Relaxed surfaces of ScTi5N4 (C2/m)

Miller indices refer to the conventional cell with roughly a = 13.0 Å, b = 3.1 Å, c = 6.2 Å, beta = 105.1°. A slab's termination, or an adsorbate's site, needn't be the most stable one. Unless it was free, the lattice is the bulk crystal's, which may come from another functional.

A (100) slab (8 N, 2 Sc and 10 Ti atoms), relaxed in r2SCAN with the first 10 atoms held:
20
Lattice="3.045 0 0 0 6.1516 0 0 0 25.3872" pbc="T T F"
N 1.523 4.371 6.15
Ti 0 2.983 6.265
Ti 0 5.751 6.455
Ti 1.523 1.357 8.259
N 0 2.794 8.259
Ti 1.523 4.243 8.324
N 1.523 1.162 10.321
Sc 0 2.776 10.391
Ti 0 5.852 10.391
N 1.523 4.389 10.461
Ti 1.523 1.303 12.426
N 0 2.753 12.523
Ti 1.523 4.162 12.563
Ti 0 5.891 14.427
N 1.523 1.129 14.521
Ti 0 2.534 14.545
Ti 1.523 4.191 16.343
N 0 5.65 16.532
Sc 1.523 1.111 16.645
N 0 2.752 16.626

A (100) slab (8 N, 2 Sc and 10 Ti atoms), relaxed in r2SCAN with the first 10 atoms held:
20
Lattice="3.045 0 0 0 6.1516 0 0 0 25.3872" pbc="T T F"
Sc 1.523 1.106 6.239
N 0 2.747 6.255
N 0 5.645 6.352
Ti 1.523 4.185 6.541
Ti 0 2.53 8.336
N 1.523 1.124 8.365
Ti 0 5.886 8.458
Ti 1.523 4.159 10.34
N 0 2.745 10.354
Ti 1.523 1.304 10.461
N 1.523 1.15 12.54
Sc 0 2.772 12.502
N 1.523 4.377 12.453
Ti 0 5.834 12.478
Ti 1.523 1.336 14.617
N 0 2.776 14.63
Ti 1.523 4.227 14.57
Ti 0 5.734 16.438
Ti 0 2.963 16.625
N 1.523 4.352 16.742

A (100) slab with H added as an adsorbate (1 H, 16 N, 4 Sc and 20 Ti atoms), relaxed in r2SCAN with the first 20 atoms held:
41
Lattice="6.0901 0 0 0 6.1516 0 0 0 25.3872" pbc="T T F"
Sc 1.523 1.106 6.239
Sc 4.568 1.106 6.239
N 0 2.747 6.255
N 3.045 2.747 6.255
N 0 5.645 6.352
N 3.045 5.645 6.352
Ti 1.523 4.185 6.541
Ti 4.568 4.185 6.541
Ti 0 2.53 8.336
Ti 3.045 2.53 8.336
N 1.523 1.124 8.365
N 4.568 1.124 8.365
Ti 0 5.886 8.458
Ti 3.045 5.886 8.458
Ti 1.523 4.159 10.34
Ti 4.568 4.159 10.34
N 0 2.745 10.354
N 3.045 2.745 10.354
Ti 1.523 1.304 10.461
Ti 4.568 1.304 10.461
N 1.522 1.148 12.536
N 4.567 1.148 12.541
Sc 0.002 2.768 12.503
Sc 3.043 2.768 12.502
N 1.522 4.373 12.452
N 4.567 4.374 12.453
Ti 0 5.831 12.473
Ti 3.045 5.831 12.473
Ti 1.522 1.319 14.619
Ti 4.567 1.329 14.612
N 3.046 2.771 14.629
N 6.089 2.771 14.629
Ti 1.522 4.23 14.566
Ti 4.567 4.226 14.571
Ti 3.052 5.713 16.449
Ti 6.083 5.713 16.449
H 1.523 1.324 16.637
Ti 3.045 2.955 16.616
Ti 6.089 2.956 16.616
N 1.522 4.347 16.762
N 4.567 4.34 16.753

A (100) slab with H added as an adsorbate (1 H, 16 N, 4 Sc and 20 Ti atoms), relaxed in r2SCAN with the first 20 atoms held:
41
Lattice="6.0901 0 0 0 6.1516 0 0 0 25.3872" pbc="T T F"
Sc 1.523 1.106 6.239
Sc 4.568 1.106 6.239
N 0 2.747 6.255
N 3.045 2.747 6.255
N 0 5.645 6.352
N 3.045 5.645 6.352
Ti 1.523 4.185 6.541
Ti 4.568 4.185 6.541
Ti 0 2.53 8.336
Ti 3.045 2.53 8.336
N 1.523 1.124 8.365
N 4.568 1.124 8.365
Ti 0 5.886 8.458
Ti 3.045 5.886 8.458
Ti 1.523 4.159 10.34
Ti 4.568 4.159 10.34
N 0 2.745 10.354
N 3.045 2.745 10.354
Ti 1.523 1.304 10.461
Ti 4.568 1.304 10.461
N 1.522 1.144 12.534
N 4.568 1.144 12.534
Sc 0 2.766 12.507
Sc 3.045 2.772 12.496
N 1.523 4.371 12.458
N 4.567 4.371 12.458
Ti 0 5.824 12.478
Ti 3.045 5.828 12.479
Ti 1.532 1.327 14.601
Ti 4.559 1.327 14.601
N 3.045 2.767 14.623
Ti 1.527 4.21 14.578
Ti 4.563 4.21 14.578
N 0 2.768 14.651
Ti 3.045 5.717 16.42
Ti 0 5.792 16.541
Ti 3.045 2.963 16.617
Ti 0 2.864 16.672
N 1.513 4.333 16.739
N 4.577 4.333 16.739
H 0 1.221 17.669

A (100) slab with OH added as an adsorbate (1 H, 16 N, 1 O, 4 Sc and 20 Ti atoms), relaxed in r2SCAN with the first 20 atoms held:
42
Lattice="6.0901 0 0 0 6.1516 0 0 0 25.3872" pbc="T T F"
Sc 1.523 1.106 6.239
Sc 4.568 1.106 6.239
N 0 2.747 6.255
N 3.045 2.747 6.255
N 0 5.645 6.352
N 3.045 5.645 6.352
Ti 1.523 4.185 6.541
Ti 4.568 4.185 6.541
Ti 0 2.53 8.336
Ti 3.045 2.53 8.336
N 1.523 1.124 8.365
N 4.568 1.124 8.365
Ti 0 5.886 8.458
Ti 3.045 5.886 8.458
Ti 1.523 4.159 10.34
Ti 4.568 4.159 10.34
N 0 2.745 10.354
N 3.045 2.745 10.354
Ti 1.523 1.304 10.461
Ti 4.568 1.304 10.461
N 1.521 1.142 12.535
N 4.568 1.142 12.535
Sc 3.045 2.773 12.496
Sc 6.089 2.764 12.507
N 1.523 4.371 12.457
N 4.565 4.372 12.456
Ti 3.045 5.83 12.493
Ti 6.088 5.826 12.47
Ti 1.528 1.335 14.609
Ti 4.56 1.335 14.612
N 3.043 2.773 14.618
Ti 1.516 4.211 14.571
Ti 4.571 4.211 14.577
N 0 2.77 14.656
Ti 3.044 5.719 16.361
Ti 3.046 2.987 16.602
Ti 6.082 5.794 16.615
Ti 6.088 2.822 16.7
N 1.499 4.345 16.74
N 4.587 4.342 16.735
O 6.062 1.204 17.994
H 0.773 1.18 18.532

A (100) slab with OH added as an adsorbate (1 H, 16 N, 1 O, 4 Sc and 20 Ti atoms), relaxed in r2SCAN with the first 20 atoms held:
42
Lattice="6.0901 0 0 0 6.1516 0 0 0 25.3872" pbc="T T F"
Sc 1.523 1.106 6.239
Sc 4.568 1.106 6.239
N 0 2.747 6.255
N 3.045 2.747 6.255
N 0 5.645 6.352
N 3.045 5.645 6.352
Ti 1.523 4.185 6.541
Ti 4.568 4.185 6.541
Ti 0 2.53 8.336
Ti 3.045 2.53 8.336
N 1.523 1.124 8.365
N 4.568 1.124 8.365
Ti 0 5.886 8.458
Ti 3.045 5.886 8.458
Ti 1.523 4.159 10.34
Ti 4.568 4.159 10.34
N 0 2.745 10.354
N 3.045 2.745 10.354
Ti 1.523 1.304 10.461
Ti 4.568 1.304 10.461
N 1.523 4.372 12.447
N 4.568 4.373 12.448
N 4.568 1.148 12.533
N 1.523 1.157 12.539
Sc 3.049 2.775 12.498
Sc 6.087 2.775 12.498
Ti 3.048 5.825 12.473
Ti 6.088 5.825 12.473
Ti 1.523 1.315 14.545
Ti 4.568 1.322 14.6
N 0.015 2.77 14.638
N 3.031 2.769 14.639
Ti 1.523 4.241 14.563
Ti 4.567 4.212 14.569
Ti 3.046 5.749 16.449
Ti 6.088 5.749 16.447
Ti 3.066 3.001 16.631
Ti 6.069 3 16.63
N 1.522 4.356 16.748
N 4.568 4.383 16.738
O 1.524 1.269 17.072
H 1.516 1.228 18.039

A (11-2) slab (16 N, 4 Sc and 20 Ti atoms), relaxed in r2SCAN:
40
Lattice="6.6277 0 0 2.9656 8.1324 0 0 0 21.5528" pbc="T T F"
N 7.326 2.156 7.443
N 2.231 6.006 7.447
N 4.995 7.422 7.441
N 4.588 0.755 7.467
Sc 9.579 8.13 7.509
Ti 4.224 5.557 7.615
Ti 6.953 6.879 7.61
Ti 2.628 1.253 7.674
Ti 5.354 2.655 7.656
Ti 8.109 4.097 7.702
Ti 4.686 0.7 9.619
Ti 4.953 7.475 9.614
N 2.719 1.306 9.716
Sc 7.326 2.001 9.724
N 5.318 2.724 9.681
N 8.031 4.128 9.65
Ti 8.852 6.114 9.698
N 2.958 8.067 9.719
Ti 3.355 3.315 9.784
Ti 5.976 4.711 9.756
Ti 2.75 1.364 11.796
Ti 5.371 2.76 11.769
Sc 8.028 4.074 11.829
N 6.007 4.77 11.837
N 8.734 6.141 11.834
N 7.323 1.948 11.903
N 3.409 3.352 11.872
Ti 4.04 5.376 11.934
Ti 6.739 6.733 11.939
Ti 9.468 8.094 11.855
Ti 4.502 0.519 13.937
Ti 7.245 1.979 13.851
Ti 3.372 3.421 13.897
Ti 6.099 4.822 13.879
Ti 4.738 7.329 13.943
Sc 8.741 6.078 14.044
N 6.495 0.07 14.106
N 8.028 3.919 14.109
N 4.139 5.321 14.085
N 6.697 6.786 14.112

A (11-2) slab with H added as an adsorbate (1 H, 16 N, 4 Sc and 20 Ti atoms), relaxed in r2SCAN with the first 20 atoms held:
41
Lattice="6.6277 0 0 2.9656 8.1324 0 0 0 21.5528" pbc="T T F"
N 4.588 0.755 6.217
N 7.326 2.156 6.193
N 2.231 6.006 6.197
N 4.995 7.422 6.191
Sc 9.579 8.13 6.259
Ti 2.628 1.253 6.424
Ti 5.354 2.655 6.406
Ti 4.224 5.557 6.365
Ti 6.953 6.879 6.36
Ti 8.109 4.097 6.452
Ti 4.686 0.7 8.369
N 5.318 2.724 8.431
N 8.031 4.128 8.4
Ti 8.852 6.114 8.448
Ti 4.953 7.475 8.364
N 2.719 1.306 8.466
Sc 7.326 2.001 8.474
Ti 3.355 3.315 8.534
Ti 5.976 4.711 8.506
N 2.958 8.067 8.469
Ti 2.768 1.355 10.547
Ti 5.367 2.765 10.519
N 3.409 3.342 10.64
Sc 8.03 4.068 10.58
N 6.004 4.766 10.584
N 8.724 6.144 10.6
Ti 9.458 8.097 10.598
N 7.324 1.94 10.652
Ti 4.033 5.376 10.681
Ti 6.73 6.726 10.67
Ti 7.233 1.979 12.579
Ti 6.095 4.833 12.609
Ti 3.392 3.372 12.684
Ti 4.713 7.314 12.684
Ti 4.462 0.561 12.768
N 4.135 5.309 12.832
Sc 8.727 6.075 12.795
N 6.475 0.071 12.853
N 8.018 3.902 12.86
N 6.681 6.799 12.852
H 4.016 2.043 13.868

A (11-2) slab with H added as an adsorbate (1 H, 16 N, 4 Sc and 20 Ti atoms), relaxed in r2SCAN with the first 20 atoms held:
41
Lattice="6.6277 0 0 2.9656 8.1324 0 0 0 21.5528" pbc="T T F"
N 4.588 0.755 6.217
N 7.326 2.156 6.193
N 2.231 6.006 6.197
N 4.995 7.422 6.191
Sc 9.579 8.13 6.259
Ti 2.628 1.253 6.424
Ti 5.354 2.655 6.406
Ti 4.224 5.557 6.365
Ti 6.953 6.879 6.36
Ti 8.109 4.097 6.452
Ti 4.686 0.7 8.369
N 5.318 2.724 8.431
N 8.031 4.128 8.4
Ti 8.852 6.114 8.448
Ti 4.953 7.475 8.364
N 2.719 1.306 8.466
Sc 7.326 2.001 8.474
Ti 3.355 3.315 8.534
Ti 5.976 4.711 8.506
N 2.958 8.067 8.469
Ti 2.741 1.363 10.546
Ti 5.374 2.756 10.52
N 7.322 1.947 10.647
N 3.408 3.35 10.618
Sc 8.027 4.073 10.578
N 6.006 4.771 10.584
N 8.731 6.139 10.585
Ti 9.466 8.094 10.603
Ti 4.037 5.378 10.681
Ti 6.743 6.732 10.689
H 2.588 1.378 12.641
Ti 7.215 1.994 12.606
Ti 3.384 3.418 12.642
Ti 6.097 4.813 12.627
Ti 4.514 0.515 12.685
Ti 4.725 7.306 12.696
N 4.137 5.317 12.838
Sc 8.734 6.068 12.8
N 6.494 0.058 12.861
N 8.028 3.914 12.865
N 6.69 6.783 12.87

A (11-2) slab with OH added as an adsorbate (1 H, 16 N, 1 O, 4 Sc and 20 Ti atoms), relaxed in r2SCAN with the first 20 atoms held:
42
Lattice="6.6277 0 0 2.9656 8.1324 0 0 0 21.5528" pbc="T T F"
N 4.588 0.755 6.217
N 7.326 2.156 6.193
N 2.231 6.006 6.197
N 4.995 7.422 6.191
Sc 9.579 8.13 6.259
Ti 2.628 1.253 6.424
Ti 5.354 2.655 6.406
Ti 4.224 5.557 6.365
Ti 6.953 6.879 6.36
Ti 8.109 4.097 6.452
Ti 4.686 0.7 8.369
N 5.318 2.724 8.431
N 8.031 4.128 8.4
Ti 8.852 6.114 8.448
Ti 4.953 7.475 8.364
N 2.719 1.306 8.466
Sc 7.326 2.001 8.474
Ti 3.355 3.315 8.534
Ti 5.976 4.711 8.506
N 2.958 8.067 8.469
Ti 5.359 2.768 10.524
Ti 2.776 1.361 10.568
N 7.322 1.941 10.646
N 3.407 3.346 10.639
Sc 8.033 4.071 10.575
N 6.003 4.76 10.576
N 8.72 6.144 10.599
Ti 9.464 8.088 10.589
Ti 4.032 5.377 10.677
Ti 6.725 6.723 10.664
Ti 7.239 1.984 12.551
Ti 6.096 4.837 12.594
Ti 3.397 3.363 12.706
Ti 4.706 7.303 12.653
N 6.467 0.074 12.848
Ti 4.462 0.56 12.818
N 4.132 5.307 12.838
Sc 8.729 6.07 12.792
N 6.685 6.806 12.846
N 8.017 3.91 12.853
O 3.903 1.988 14.155
H 4.58 2.29 14.769

A (11-2) slab with OH added as an adsorbate (1 H, 16 N, 1 O, 4 Sc and 20 Ti atoms), relaxed in r2SCAN with the first 20 atoms held:
42
Lattice="6.6277 0 0 2.9656 8.1324 0 0 0 21.5528" pbc="T T F"
N 4.588 0.755 6.217
N 7.326 2.156 6.193
N 2.231 6.006 6.197
N 4.995 7.422 6.191
Sc 9.579 8.13 6.259
Ti 2.628 1.253 6.424
Ti 5.354 2.655 6.406
Ti 4.224 5.557 6.365
Ti 6.953 6.879 6.36
Ti 8.109 4.097 6.452
Ti 4.686 0.7 8.369
N 5.318 2.724 8.431
N 8.031 4.128 8.4
Ti 8.852 6.114 8.448
Ti 4.953 7.475 8.364
N 2.719 1.306 8.466
Sc 7.326 2.001 8.474
Ti 3.355 3.315 8.534
Ti 5.976 4.711 8.506
N 2.958 8.067 8.469
Ti 2.728 1.372 10.511
Ti 5.363 2.738 10.52
N 3.405 3.349 10.623
Sc 8.028 4.07 10.575
N 6.01 4.758 10.597
N 8.738 6.142 10.591
Ti 9.549 8.059 10.611
N 7.305 1.951 10.658
Ti 4.05 5.355 10.692
Ti 6.731 6.75 10.689
Ti 0.769 1.919 12.629
Ti 6.114 4.805 12.626
Ti 4.501 0.514 12.743
Ti 3.355 3.352 12.656
Ti 4.766 7.328 12.746
N 4.148 5.283 12.834
Sc 8.764 6.06 12.784
N 6.477 0.048 12.854
N 8.022 3.927 12.851
N 6.719 6.744 12.859
O 2.644 1.326 13.7
H 2.611 1.37 14.668
